Relaxed structures from a DFT study of these cases:
- HfCl4 adsorbed on a full inhibitor layer of diethyl sulfide (bound by Et2S → C2H5S* + C2H5*; 2.5 per nm²) on bare Ru(0001)
- the reaction HfCl4 → HfCl3* + Cl* at a full inhibitor layer of diethyl sulfide (bound by Et2S → C2H5S* + C2H5*; 2.5 per nm²) on bare Ru(0001)
- the reaction [C2H5S]* + HfCl4 → Cl* + [C2H5S]HfCl3 at a full inhibitor layer of diethyl sulfide (bound by Et2S → C2H5S* + C2H5*; 2.5 per nm²) on bare Ru(0001)
- HfCl4 adsorbed on a full inhibitor layer of diethyl sulfide (bound by Et2S → C2H5S* + C2H5*; 2.5 per nm²), less one molecule per cell, on bare Ru(0001)
- the reaction HfCl4 → HfCl3* + Cl* at a full inhibitor layer of diethyl sulfide (bound by Et2S → C2H5S* + C2H5*; 2.5 per nm²), less one molecule per cell, on bare Ru(0001)

They can include metastable forms and reference structures, such as a clean host or a free molecule. Learned potentials proposed many of the starting structures, and made any amorphous part.

A slab (C12Cl4H30HfRu100S3), relaxed in r2SCAN+rVV10 with the first 50 atoms held:
150
Lattice="13.485 0 0 -6.7425 11.6784 0 0 0 25" pbc="T T F"
Ru 0 1.557 6
Ru 2.697 1.557 6
Ru 5.394 1.557 6
Ru 8.091 1.557 6
Ru 10.788 1.557 6
Ru -1.349 3.893 6
Ru 1.348 3.893 6
Ru 4.045 3.893 6
Ru 6.742 3.893 6
Ru 9.439 3.893 6
Ru -2.697 6.229 6
Ru 0 6.229 6
Ru 2.697 6.229 6
Ru 5.394 6.229 6
Ru 8.091 6.229 6
Ru -4.046 8.564 6
Ru -1.349 8.564 6
Ru 1.348 8.564 6
Ru 4.045 8.564 6
Ru 6.742 8.564 6
Ru -5.394 10.9 6
Ru -2.697 10.9 6
Ru 0 10.9 6
Ru 2.697 10.9 6
Ru 5.394 10.9 6
Ru 1.348 0.779 8.126
Ru 4.045 0.779 8.126
Ru 6.742 0.779 8.126
Ru 9.439 0.779 8.126
Ru 12.136 0.779 8.126
Ru 0 3.114 8.126
Ru 2.697 3.114 8.126
Ru 5.394 3.114 8.126
Ru 8.091 3.114 8.126
Ru 10.788 3.114 8.126
Ru -1.349 5.45 8.126
Ru 1.348 5.45 8.126
Ru 4.045 5.45 8.126
Ru 6.742 5.45 8.126
Ru 9.439 5.45 8.126
Ru -2.697 7.786 8.126
Ru 0 7.786 8.126
Ru 2.697 7.786 8.126
Ru 5.394 7.786 8.126
Ru 8.091 7.786 8.126
Ru -4.046 10.121 8.126
Ru -1.349 10.121 8.126
Ru 1.348 10.121 8.126
Ru 4.045 10.121 8.126
Ru 6.742 10.121 8.126
Ru 8.1 1.55 10.237
Ru 0.002 1.554 10.236
Ru 5.409 1.559 10.235
Ru 1.349 3.906 10.241
Ru 4.065 3.888 10.246
Ru -4.057 8.57 10.214
Ru -1.345 8.563 10.236
Ru 4.046 8.562 10.236
Ru -2.697 10.905 10.239
Ru 2.692 10.896 10.234
Ru 10.778 1.544 10.269
Ru 2.698 1.553 10.251
Ru -1.351 3.893 10.259
Ru 6.74 3.883 10.263
Ru 9.441 3.905 10.259
Ru -2.697 6.226 10.269
Ru -0.007 6.233 10.269
Ru 2.685 6.23 10.25
Ru 5.396 6.24 10.262
Ru 8.098 6.224 10.27
Ru 1.349 8.56 10.256
Ru 6.736 8.552 10.262
Ru -5.375 10.905 10.251
Ru 0.014 10.914 10.251
Ru 5.384 10.906 10.256
Ru 12.11 0.75 12.327
Ru 1.375 0.762 12.323
Ru 4.069 0.8 12.311
Ru 6.652 0.776 12.347
Ru 0.018 3.11 12.303
Ru 2.688 3.133 12.264
Ru 8.098 3.068 12.309
Ru 10.773 3.118 12.278
Ru 5.36 3.198 12.337
Ru 1.362 5.444 12.283
Ru 4.029 5.397 12.314
Ru 6.754 5.477 12.292
Ru -2.675 7.809 12.255
Ru 2.678 7.771 12.309
Ru 5.411 7.782 12.345
Ru 8.109 7.812 12.334
Ru -4.04 10.108 12.337
Ru -1.342 10.109 12.271
Ru 6.751 10.119 12.265
Ru 1.326 10.161 12.282
Ru 4.027 10.177 12.329
Ru 9.381 0.817 12.37
Ru -1.302 5.412 12.367
Ru 9.429 5.445 12.375
Ru 0.011 7.811 12.363
S 0.029 1.544 14.004
S 3.977 8.612 13.999
C 5.509 0.715 14.204
H 4.378 0.95 14.209
C 8.938 1.826 14.228
H 8.26 2.754 14.224
C 4.827 4.196 14.208
H 4.073 5.062 14.232
S -4.405 8.794 14.256
H 10.817 2.915 14.625
H 6.583 5.462 14.593
H -1.525 10.262 14.594
H 8.298 1.101 14.743
H 5.895 1.604 14.717
H 4.241 3.421 14.72
Cl -0.983 5.031 14.804
Hf -2.337 7.127 14.754
Cl 0.05 8.022 14.809
Cl 9.303 5.447 14.877
C 10.14 2.182 15.092
C 6.002 4.648 15.063
H 7.286 10.142 15.102
C -1.08 11.153 15.066
H 10.731 1.286 15.289
H 6.699 3.832 15.257
H -0.031 10.918 15.253
H 6.566 7.784 15.531
H 1.647 3.442 15.556
C 7.955 9.424 15.59
H 2.433 1.858 15.696
C 0.281 1.795 15.812
H 2.573 6.761 15.808
C 3.56 8.675 15.795
H 2.65 9.276 15.837
H 9.836 2.635 16.044
H 5.678 5.048 16.033
H -1.593 11.25 16.032
H -0.567 2.397 16.143
C 1.61 2.475 16.064
H 0.222 0.801 16.262
H 4.283 6.703 16.286
C 7.213 8.286 16.256
H 4.378 9.216 16.274
H -4.875 9.954 16.286
C 3.362 7.284 16.353
H 7.909 7.554 16.667
Cl -2.576 7.983 16.997
H 1.748 2.64 17.136
H 6.597 8.666 17.076
H 3.07 7.345 17.404

A slab (C12H30Ru100S3), relaxed in r2SCAN+rVV10 with the first 50 atoms held:
145
Lattice="13.485 0 0 -6.7425 11.6784 0 0 0 25" pbc="T T F"
Ru 0 1.557 6
Ru 2.697 1.557 6
Ru 5.394 1.557 6
Ru 8.091 1.557 6
Ru 10.788 1.557 6
Ru -1.349 3.893 6
Ru 1.348 3.893 6
Ru 4.045 3.893 6
Ru 6.742 3.893 6
Ru 9.439 3.893 6
Ru -2.697 6.229 6
Ru 0 6.229 6
Ru 2.697 6.229 6
Ru 5.394 6.229 6
Ru 8.091 6.229 6
Ru -4.046 8.564 6
Ru -1.349 8.564 6
Ru 1.348 8.564 6
Ru 4.045 8.564 6
Ru 6.742 8.564 6
Ru -5.394 10.9 6
Ru -2.697 10.9 6
Ru 0 10.9 6
Ru 2.697 10.9 6
Ru 5.394 10.9 6
Ru 1.348 0.779 8.126
Ru 4.045 0.779 8.126
Ru 6.742 0.779 8.126
Ru 9.439 0.779 8.126
Ru 12.136 0.779 8.126
Ru 0 3.114 8.126
Ru 2.697 3.114 8.126
Ru 5.394 3.114 8.126
Ru 8.091 3.114 8.126
Ru 10.788 3.114 8.126
Ru -1.349 5.45 8.126
Ru 1.348 5.45 8.126
Ru 4.045 5.45 8.126
Ru 6.742 5.45 8.126
Ru 9.439 5.45 8.126
Ru -2.697 7.786 8.126
Ru 0 7.786 8.126
Ru 2.697 7.786 8.126
Ru 5.394 7.786 8.126
Ru 8.091 7.786 8.126
Ru -4.046 10.121 8.126
Ru -1.349 10.121 8.126
Ru 1.348 10.121 8.126
Ru 4.045 10.121 8.126
Ru 6.742 10.121 8.126
Ru -0.001 1.558 10.235
Ru 8.104 1.561 10.25
Ru 10.783 1.557 10.245
Ru 4.05 3.908 10.23
Ru -0.003 6.233 10.245
Ru 2.697 6.233 10.249
Ru 5.392 6.228 10.235
Ru 8.09 6.227 10.237
Ru -4.04 8.565 10.236
Ru -1.347 8.556 10.242
Ru 4.046 8.564 10.23
Ru -2.695 10.891 10.246
Ru 2.697 10.908 10.243
Ru 2.691 1.558 10.271
Ru 5.395 1.57 10.251
Ru -1.35 3.9 10.266
Ru 1.344 3.9 10.261
Ru 6.748 3.888 10.271
Ru 9.435 3.894 10.259
Ru -2.697 6.231 10.259
Ru 1.34 8.56 10.261
Ru 6.743 8.553 10.257
Ru -5.382 10.91 10.263
Ru -0.002 10.897 10.253
Ru 5.38 10.904 10.254
Ru 4.047 0.741 12.3
Ru 1.369 0.772 12.344
Ru 6.739 0.77 12.293
Ru 12.106 0.768 12.321
Ru 8.091 3.139 12.304
Ru -0.002 3.17 12.342
Ru 2.718 3.152 12.306
Ru 5.398 3.154 12.319
Ru 10.768 3.162 12.285
Ru 4.046 5.388 12.339
Ru 9.442 5.416 12.296
Ru -1.341 5.454 12.311
Ru 1.299 5.48 12.298
Ru 6.784 5.47 12.289
Ru 5.417 7.747 12.336
Ru -2.651 7.764 12.345
Ru 0.005 7.787 12.308
Ru 2.657 7.75 12.344
Ru 8.057 7.751 12.336
Ru -4.054 10.145 12.337
Ru 1.332 10.105 12.281
Ru 4.043 10.147 12.328
Ru 6.742 10.118 12.268
Ru -1.297 10.196 12.337
Ru 9.434 0.802 12.354
S -0.038 1.579 13.996
C 4.054 4.034 14.036
S -4.086 8.562 13.995
S 4.055 8.556 13.998
C -1.267 11.537 14.07
H 6.291 0.65 14.208
H 3.171 3.306 14.183
H 4.96 3.331 14.195
H 4.532 0.473 14.254
C 9.35 0.905 14.495
H 8.21 2.771 14.707
H 8.573 0.204 14.824
H 10.308 0.499 14.828
H 9.954 2.962 14.892
C 9.121 2.278 15.098
C 4.033 4.894 15.305
H 3.144 5.528 15.308
H 4.912 5.541 15.331
H 7.053 9.65 15.308
H -1.872 9.833 15.282
H -0.144 10.134 15.283
C -1.121 10.622 15.294
H -5.112 10.75 15.699
C -0.062 1.773 15.828
H 1.182 3.531 15.828
C 4.229 8.493 15.845
C -4.573 8.666 15.778
H 2.073 2.014 16.026
H -0.998 2.29 16.047
H 8.498 7.685 16.017
H 5.217 8.063 16.019
C -5.566 9.792 15.963
H 4.798 10.564 16.033
H -0.105 0.761 16.237
H 8.993 2.237 16.191
H 4.027 4.278 16.213
H 3.469 7.791 16.187
H -1.219 11.187 16.23
C 1.155 2.543 16.294
H -3.653 8.818 16.346
H 3.078 10.27 16.27
C 4.073 9.866 16.457
H 7.573 9.831 17
H 1.131 2.669 17.379
H 4.23 9.814 17.538

A slab (C12H30Ru100S3), relaxed in r2SCAN+rVV10 with the first 50 atoms held:
145
Lattice="13.485 0 0 -6.7425 11.6784 0 0 0 25" pbc="T T F"
Ru 0 1.557 6
Ru 2.697 1.557 6
Ru 5.394 1.557 6
Ru 8.091 1.557 6
Ru 10.788 1.557 6
Ru -1.349 3.893 6
Ru 1.348 3.893 6
Ru 4.045 3.893 6
Ru 6.742 3.893 6
Ru 9.439 3.893 6
Ru -2.697 6.229 6
Ru 0 6.229 6
Ru 2.697 6.229 6
Ru 5.394 6.229 6
Ru 8.091 6.229 6
Ru -4.046 8.564 6
Ru -1.349 8.564 6
Ru 1.348 8.564 6
Ru 4.045 8.564 6
Ru 6.742 8.564 6
Ru -5.394 10.9 6
Ru -2.697 10.9 6
Ru 0 10.9 6
Ru 2.697 10.9 6
Ru 5.394 10.9 6
Ru 1.348 0.779 8.126
Ru 4.045 0.779 8.126
Ru 6.742 0.779 8.126
Ru 9.439 0.779 8.126
Ru 12.136 0.779 8.126
Ru 0 3.114 8.126
Ru 2.697 3.114 8.126
Ru 5.394 3.114 8.126
Ru 8.091 3.114 8.126
Ru 10.788 3.114 8.126
Ru -1.349 5.45 8.126
Ru 1.348 5.45 8.126
Ru 4.045 5.45 8.126
Ru 6.742 5.45 8.126
Ru 9.439 5.45 8.126
Ru -2.697 7.786 8.126
Ru 0 7.786 8.126
Ru 2.697 7.786 8.126
Ru 5.394 7.786 8.126
Ru 8.091 7.786 8.126
Ru -4.046 10.121 8.126
Ru -1.349 10.121 8.126
Ru 1.348 10.121 8.126
Ru 4.045 10.121 8.126
Ru 6.742 10.121 8.126
Ru 0.003 1.56 10.237
Ru 5.395 1.574 10.243
Ru 8.101 1.567 10.246
Ru 10.783 1.558 10.248
Ru 0 6.232 10.243
Ru 5.395 6.228 10.242
Ru -4.042 8.565 10.233
Ru -1.349 8.554 10.236
Ru 4.046 8.563 10.23
Ru -0.005 10.895 10.249
Ru 2.694 10.911 10.237
Ru 2.696 1.558 10.268
Ru -1.35 3.9 10.266
Ru 1.346 3.897 10.263
Ru 4.057 3.885 10.256
Ru 6.741 3.889 10.254
Ru 9.435 3.895 10.258
Ru -2.695 6.231 10.255
Ru 2.694 6.231 10.27
Ru 8.09 6.232 10.253
Ru 1.339 8.559 10.264
Ru 6.744 8.551 10.264
Ru -5.383 10.908 10.259
Ru -2.696 10.89 10.252
Ru 5.383 10.908 10.252
Ru 4.041 0.76 12.296
Ru 6.741 0.772 12.288
Ru 12.108 0.767 12.324
Ru 2.7 3.149 12.291
Ru 8.089 3.14 12.296
Ru -0.002 3.175 12.349
Ru 10.759 3.158 12.293
Ru 4.023 5.421 12.302
Ru 9.449 5.415 12.294
Ru -1.343 5.457 12.311
Ru 1.32 5.459 12.307
Ru 6.773 5.46 12.286
Ru -2.65 7.771 12.346
Ru -0.006 7.784 12.306
Ru 2.636 7.759 12.345
Ru 5.422 7.763 12.338
Ru -4.049 10.149 12.335
Ru 1.332 10.113 12.279
Ru 4.039 10.147 12.312
Ru 6.74 10.123 12.268
Ru -1.297 10.193 12.335
Ru 1.377 0.77 12.351
Ru 9.44 0.791 12.353
Ru 5.374 3.156 12.355
Ru 8.055 7.75 12.352
S -0.016 1.583 13.999
S -4.055 8.567 13.995
S 4.031 8.576 13.981
C -1.178 11.512 14.088
H 6.36 0.653 14.194
H 4.626 0.403 14.334
C 9.46 0.811 14.505
C 5.081 3.338 14.474
H 4.058 5.291 14.519
H 4.211 2.727 14.747
H 8.616 0.2 14.847
H 10.373 0.289 14.807
H 8.507 2.754 14.845
H 10.267 2.81 14.849
H 5.958 2.867 14.933
H 5.797 5.363 14.891
C 4.899 4.747 15.011
C 9.405 2.19 15.14
H -1.563 9.702 15.245
H 0.123 10.172 15.192
C -0.894 10.564 15.263
H 1.66 3.357 15.621
H 5.578 10.423 15.616
H 6.369 8.847 15.679
H -5.337 10.542 15.719
H 2.309 1.723 15.816
C 0.158 1.823 15.82
C -4.162 8.737 15.84
C 4.227 8.759 15.803
H -3.611 10.82 15.917
C 1.519 2.404 16.138
H -0.663 2.484 16.101
H 4.627 4.754 16.078
H 8.529 8.054 16.147
H 3.366 9.341 16.137
C 5.548 9.438 16.089
H 9.403 2.141 16.24
H 4.168 7.75 16.215
H -3.211 8.368 16.227
C -4.438 10.176 16.218
H -1.008 11.075 16.228
H 0.003 0.841 16.272
H 1.617 2.571 17.213
H 5.697 9.556 17.166
H -4.571 10.263 17.3

A slab (C12H30Ru100S3), relaxed in r2SCAN+rVV10 with the first 50 atoms held:
145
Lattice="13.485 0 0 -6.7425 11.6784 0 0 0 25" pbc="T T F"
Ru 0 1.557 6
Ru 2.697 1.557 6
Ru 5.394 1.557 6
Ru 8.091 1.557 6
Ru 10.788 1.557 6
Ru -1.349 3.893 6
Ru 1.348 3.893 6
Ru 4.045 3.893 6
Ru 6.742 3.893 6
Ru 9.439 3.893 6
Ru -2.697 6.229 6
Ru 0 6.229 6
Ru 2.697 6.229 6
Ru 5.394 6.229 6
Ru 8.091 6.229 6
Ru -4.046 8.564 6
Ru -1.349 8.564 6
Ru 1.348 8.564 6
Ru 4.045 8.564 6
Ru 6.742 8.564 6
Ru -5.394 10.9 6
Ru -2.697 10.9 6
Ru 0 10.9 6
Ru 2.697 10.9 6
Ru 5.394 10.9 6
Ru 1.348 0.779 8.126
Ru 4.045 0.779 8.126
Ru 6.742 0.779 8.126
Ru 9.439 0.779 8.126
Ru 12.136 0.779 8.126
Ru 0 3.114 8.126
Ru 2.697 3.114 8.126
Ru 5.394 3.114 8.126
Ru 8.091 3.114 8.126
Ru 10.788 3.114 8.126
Ru -1.349 5.45 8.126
Ru 1.348 5.45 8.126
Ru 4.045 5.45 8.126
Ru 6.742 5.45 8.126
Ru 9.439 5.45 8.126
Ru -2.697 7.786 8.126
Ru 0 7.786 8.126
Ru 2.697 7.786 8.126
Ru 5.394 7.786 8.126
Ru 8.091 7.786 8.126
Ru -4.046 10.121 8.126
Ru -1.349 10.121 8.126
Ru 1.348 10.121 8.126
Ru 4.045 10.121 8.126
Ru 6.742 10.121 8.126
Ru 8.107 1.546 10.235
Ru -0.002 1.555 10.235
Ru 4.049 3.908 10.229
Ru -0.005 6.231 10.246
Ru 2.692 6.232 10.237
Ru 5.395 6.236 10.247
Ru 8.09 6.222 10.229
Ru -4.049 8.568 10.248
Ru 1.341 8.562 10.248
Ru 4.046 8.567 10.232
Ru -2.698 10.905 10.231
Ru 2.696 10.899 10.23
Ru 10.779 1.546 10.261
Ru 2.691 1.555 10.267
Ru 5.41 1.561 10.254
Ru -1.348 3.9 10.266
Ru 1.342 3.898 10.259
Ru 6.748 3.893 10.264
Ru 9.439 3.904 10.255
Ru -2.705 6.233 10.264
Ru 6.742 8.548 10.268
Ru -1.358 8.558 10.266
Ru -5.377 10.908 10.254
Ru 0.011 10.911 10.257
Ru 5.38 10.904 10.259
Ru 6.665 0.739 12.341
Ru 1.366 0.773 12.334
Ru 4.075 0.764 12.304
Ru 12.105 0.758 12.333
Ru 8.099 3.092 12.324
Ru 0.006 3.168 12.343
Ru 2.723 3.154 12.301
Ru 5.391 3.164 12.299
Ru 10.775 3.163 12.289
Ru 4.045 5.392 12.33
Ru 9.436 5.444 12.297
Ru -1.337 5.466 12.313
Ru 1.307 5.476 12.292
Ru 6.786 5.485 12.286
Ru -2.669 7.751 12.309
Ru 0.006 7.78 12.302
Ru 2.652 7.757 12.33
Ru 5.407 7.753 12.347
Ru -4.055 10.119 12.331
Ru -1.32 10.089 12.288
Ru 1.325 10.129 12.283
Ru 6.747 10.12 12.264
Ru 4.025 10.173 12.337
Ru 9.396 0.832 12.384
Ru 8.102 7.778 12.357
S 0.003 1.568 14.001
S 3.979 8.589 13.995
C 4.058 4.075 14.055
C 5.552 0.506 14.199
H 4.433 0.761 14.235
C 8.942 1.923 14.214
H 8.168 2.782 14.218
H 3.186 3.348 14.206
H 4.965 3.393 14.215
S -4.488 8.849 14.232
H -1.413 9.979 14.449
H 10.759 3.161 14.532
H 8.377 1.161 14.763
H 5.973 1.347 14.767
H 6.958 10.05 14.818
C 10.117 2.418 15.048
C -1.029 10.882 14.975
H 0.023 10.682 15.19
H 10.761 1.581 15.317
C 4.037 4.973 15.301
H 3.143 5.599 15.298
H 4.907 5.632 15.301
C 7.745 9.555 15.404
H 3.027 10.887 15.575
H 6.66 7.721 15.671
C 0.15 1.686 15.839
H 2.305 1.786 15.842
H 1.498 3.363 15.839
C 3.599 8.824 15.797
H 2.584 8.441 15.917
H -1.591 10.894 15.918
H 9.78 2.924 15.963
H -5.206 10.321 15.973
H 4.727 10.661 15.976
H 0.069 0.661 16.206
H -0.72 2.256 16.168
C 1.452 2.346 16.234
H 4.048 4.381 16.225
C 3.719 10.286 16.17
H 4.294 8.183 16.341
C 7.186 8.458 16.284
H 7.985 7.944 16.821
H 6.489 8.871 17.019
H 3.49 10.425 17.23
H 1.535 2.393 17.322

A slab (C12Cl4H30HfRu100S3), relaxed in r2SCAN+rVV10 with the first 50 atoms held:
150
Lattice="13.485 0 0 -6.7425 11.6784 0 0 0 25" pbc="T T F"
Ru 0 1.557 6
Ru 2.697 1.557 6
Ru 5.394 1.557 6
Ru 8.091 1.557 6
Ru 10.788 1.557 6
Ru -1.349 3.893 6
Ru 1.348 3.893 6
Ru 4.045 3.893 6
Ru 6.742 3.893 6
Ru 9.439 3.893 6
Ru -2.697 6.229 6
Ru 0 6.229 6
Ru 2.697 6.229 6
Ru 5.394 6.229 6
Ru 8.091 6.229 6
Ru -4.046 8.564 6
Ru -1.349 8.564 6
Ru 1.348 8.564 6
Ru 4.045 8.564 6
Ru 6.742 8.564 6
Ru -5.394 10.9 6
Ru -2.697 10.9 6
Ru 0 10.9 6
Ru 2.697 10.9 6
Ru 5.394 10.9 6
Ru 1.348 0.779 8.126
Ru 4.045 0.779 8.126
Ru 6.742 0.779 8.126
Ru 9.439 0.779 8.126
Ru 12.136 0.779 8.126
Ru 0 3.114 8.126
Ru 2.697 3.114 8.126
Ru 5.394 3.114 8.126
Ru 8.091 3.114 8.126
Ru 10.788 3.114 8.126
Ru -1.349 5.45 8.126
Ru 1.348 5.45 8.126
Ru 4.045 5.45 8.126
Ru 6.742 5.45 8.126
Ru 9.439 5.45 8.126
Ru -2.697 7.786 8.126
Ru 0 7.786 8.126
Ru 2.697 7.786 8.126
Ru 5.394 7.786 8.126
Ru 8.091 7.786 8.126
Ru -4.046 10.121 8.126
Ru -1.349 10.121 8.126
Ru 1.348 10.121 8.126
Ru 4.045 10.121 8.126
Ru 6.742 10.121 8.126
Ru 8.099 1.549 10.232
Ru 0 1.555 10.236
Ru 5.41 1.56 10.233
Ru 1.351 3.899 10.245
Ru 4.062 3.885 10.241
Ru -4.055 8.566 10.218
Ru -1.338 8.568 10.227
Ru 4.043 8.563 10.238
Ru -2.695 10.903 10.232
Ru 2.69 10.894 10.227
Ru 10.779 1.546 10.263
Ru 2.699 1.553 10.255
Ru -1.353 3.899 10.261
Ru 6.74 3.885 10.256
Ru 9.44 3.903 10.255
Ru -2.701 6.226 10.282
Ru -0.017 6.229 10.26
Ru 2.693 6.245 10.259
Ru 5.39 6.24 10.264
Ru 8.096 6.234 10.275
Ru 1.361 8.562 10.269
Ru 6.741 8.553 10.259
Ru -5.374 10.903 10.256
Ru 0.016 10.913 10.251
Ru 5.383 10.908 10.253
Ru 1.37 0.766 12.328
Ru 4.07 0.791 12.305
Ru 6.651 0.762 12.345
Ru 12.108 0.756 12.326
Ru 0.012 3.115 12.298
Ru 2.699 3.117 12.263
Ru 8.085 3.059 12.305
Ru 10.766 3.117 12.276
Ru 5.355 3.189 12.34
Ru 1.344 5.447 12.281
Ru 4.05 5.389 12.307
Ru 6.747 5.474 12.282
Ru -2.663 7.806 12.269
Ru -0.004 7.803 12.326
Ru 5.442 7.764 12.331
Ru -4.026 10.106 12.324
Ru -1.325 10.096 12.273
Ru 6.753 10.124 12.262
Ru 1.319 10.174 12.292
Ru 4.028 10.202 12.321
Ru 9.376 0.816 12.367
Ru -1.336 5.404 12.4
Ru 9.387 5.422 12.379
Ru 2.667 7.779 12.446
Ru 8.096 7.815 12.356
S 0.019 1.561 14.004
S 4.154 8.69 13.987
C 5.509 0.64 14.189
H 4.374 0.868 14.195
C 8.902 1.808 14.227
H 8.2 2.718 14.224
C 4.662 4.126 14.198
H 3.93 5.019 14.185
Cl 1.286 6.933 14.258
S -4.383 8.899 14.296
H -1.384 10.127 14.485
H 10.758 2.93 14.614
H 4.007 3.355 14.63
H 8.275 1.071 14.742
H 5.88 1.514 14.738
Hf -2.686 6.946 14.658
H 6.311 5.393 14.834
Cl -1.15 5.039 14.876
Cl 8.982 5.372 14.915
C -1.073 11.052 15.011
C 10.097 2.187 15.088
H 6.379 10.103 15.111
C 5.732 4.537 15.202
H 10.712 1.306 15.283
H 1.632 9.443 15.337
H -0.033 10.898 15.3
H 6.437 3.727 15.399
H -4.799 10.903 15.522
H 1.559 3.522 15.555
H 2.373 1.958 15.741
C -5.056 9.864 15.738
H 2.811 10.726 15.654
C 0.22 1.856 15.814
C 3.621 8.731 15.758
C 2.495 9.722 15.945
C 6.948 9.667 15.94
H -1.687 11.062 15.921
H 9.792 2.635 16.042
H 3.332 7.707 16.001
H 6.702 8.604 15.993
H -0.644 2.454 16.108
C 1.53 2.564 16.081
H 5.29 4.84 16.16
H 0.161 0.875 16.289
H 4.513 8.999 16.323
Cl -1.771 8.09 16.549
H -4.466 9.514 16.588
H 6.622 10.146 16.869
H 2.181 9.736 16.992
H 1.644 2.752 17.151

A slab (C12Cl4H30HfRu100S3), relaxed in r2SCAN+rVV10 with the first 50 atoms held:
150
Lattice="13.485 0 0 -6.7425 11.6784 0 0 0 25" pbc="T T F"
Ru 0 1.557 6
Ru 2.697 1.557 6
Ru 5.394 1.557 6
Ru 8.091 1.557 6
Ru 10.788 1.557 6
Ru -1.349 3.893 6
Ru 1.348 3.893 6
Ru 4.045 3.893 6
Ru 6.742 3.893 6
Ru 9.439 3.893 6
Ru -2.697 6.229 6
Ru 0 6.229 6
Ru 2.697 6.229 6
Ru 5.394 6.229 6
Ru 8.091 6.229 6
Ru -4.046 8.564 6
Ru -1.349 8.564 6
Ru 1.348 8.564 6
Ru 4.045 8.564 6
Ru 6.742 8.564 6
Ru -5.394 10.9 6
Ru -2.697 10.9 6
Ru 0 10.9 6
Ru 2.697 10.9 6
Ru 5.394 10.9 6
Ru 1.348 0.779 8.126
Ru 4.045 0.779 8.126
Ru 6.742 0.779 8.126
Ru 9.439 0.779 8.126
Ru 12.136 0.779 8.126
Ru 0 3.114 8.126
Ru 2.697 3.114 8.126
Ru 5.394 3.114 8.126
Ru 8.091 3.114 8.126
Ru 10.788 3.114 8.126
Ru -1.349 5.45 8.126
Ru 1.348 5.45 8.126
Ru 4.045 5.45 8.126
Ru 6.742 5.45 8.126
Ru 9.439 5.45 8.126
Ru -2.697 7.786 8.126
Ru 0 7.786 8.126
Ru 2.697 7.786 8.126
Ru 5.394 7.786 8.126
Ru 8.091 7.786 8.126
Ru -4.046 10.121 8.126
Ru -1.349 10.121 8.126
Ru 1.348 10.121 8.126
Ru 4.045 10.121 8.126
Ru 6.742 10.121 8.126
Ru 8.104 1.547 10.23
Ru 0.004 1.556 10.241
Ru 5.406 1.556 10.249
Ru 4.044 3.91 10.229
Ru 2.712 6.23 10.24
Ru 5.392 6.223 10.238
Ru -4.05 8.569 10.221
Ru -1.342 8.564 10.225
Ru 1.351 8.57 10.245
Ru 4.05 8.565 10.245
Ru -2.697 10.902 10.239
Ru 2.682 10.896 10.206
Ru 10.777 1.541 10.263
Ru 2.697 1.553 10.271
Ru -1.352 3.901 10.27
Ru 1.349 3.897 10.261
Ru 6.755 3.891 10.258
Ru 9.442 3.898 10.255
Ru -2.702 6.224 10.285
Ru -0.017 6.23 10.264
Ru 8.097 6.231 10.264
Ru 6.742 8.55 10.251
Ru -5.383 10.9 10.271
Ru 0.018 10.91 10.252
Ru 5.378 10.907 10.251
Ru 6.664 0.744 12.335
Ru 1.375 0.767 12.335
Ru 4.08 0.765 12.309
Ru 12.119 0.774 12.315
Ru 8.093 3.047 12.303
Ru 0.011 3.108 12.305
Ru 2.731 3.145 12.304
Ru 10.77 3.111 12.282
Ru 5.389 3.154 12.286
Ru 4.062 5.398 12.348
Ru 1.353 5.47 12.285
Ru 6.736 5.486 12.279
Ru -2.662 7.802 12.275
Ru 0.014 7.804 12.313
Ru 2.679 7.778 12.293
Ru 5.377 7.776 12.333
Ru 8.113 7.802 12.341
Ru -4.035 10.105 12.342
Ru -1.327 10.094 12.277
Ru 1.359 10.143 12.277
Ru 4.026 10.122 12.317
Ru 6.72 10.109 12.292
Ru 9.382 0.802 12.363
Ru -1.33 5.411 12.403
Ru 9.37 5.415 12.38
S 0.011 1.555 14.018
C 4.108 4.077 14.057
S 5.184 9.253 14.115
C 5.563 0.533 14.191
H 4.439 0.775 14.235
C 8.92 1.817 14.219
H 8.171 2.686 14.231
H 3.22 3.374 14.22
H 5.004 3.364 14.176
Cl 1.391 7.106 14.252
S -4.431 8.859 14.288
H -1.375 10.003 14.414
H 10.762 3.006 14.513
Hf -2.781 6.894 14.653
H 8.347 1.057 14.76
H 5.975 1.377 14.758
Cl -1.122 5.094 14.881
Cl 8.842 5.341 14.886
C -0.999 10.906 14.947
C 10.127 2.258 15.027
H 10.768 1.403 15.236
H 0.054 10.707 15.162
C 4.176 4.931 15.332
H 5.08 5.543 15.326
H 3.317 5.6 15.393
H 3.452 8.302 15.445
H 7.42 10.255 15.352
H 3.044 10.777 15.459
C 4.244 9.009 15.694
C -5.27 9.622 15.746
C 0.132 1.783 15.846
H 1.445 3.486 15.763
H 2.285 1.926 15.884
H -1.559 10.885 15.89
H 9.842 2.742 15.97
H -0.753 2.357 16.125
C 1.413 2.494 16.218
H 4.186 4.303 16.231
H 7.052 7.853 16.159
H -4.5 10.246 16.207
C 3.697 10.322 16.207
H 0.064 0.78 16.274
H 4.94 8.543 16.392
H 4.502 11.026 16.432
Cl -1.94 8.026 16.59
C 7.712 8.546 16.685
H 8.543 7.973 17.101
H 3.123 10.154 17.122
H 1.47 2.613 17.303
H 7.163 8.993 17.518
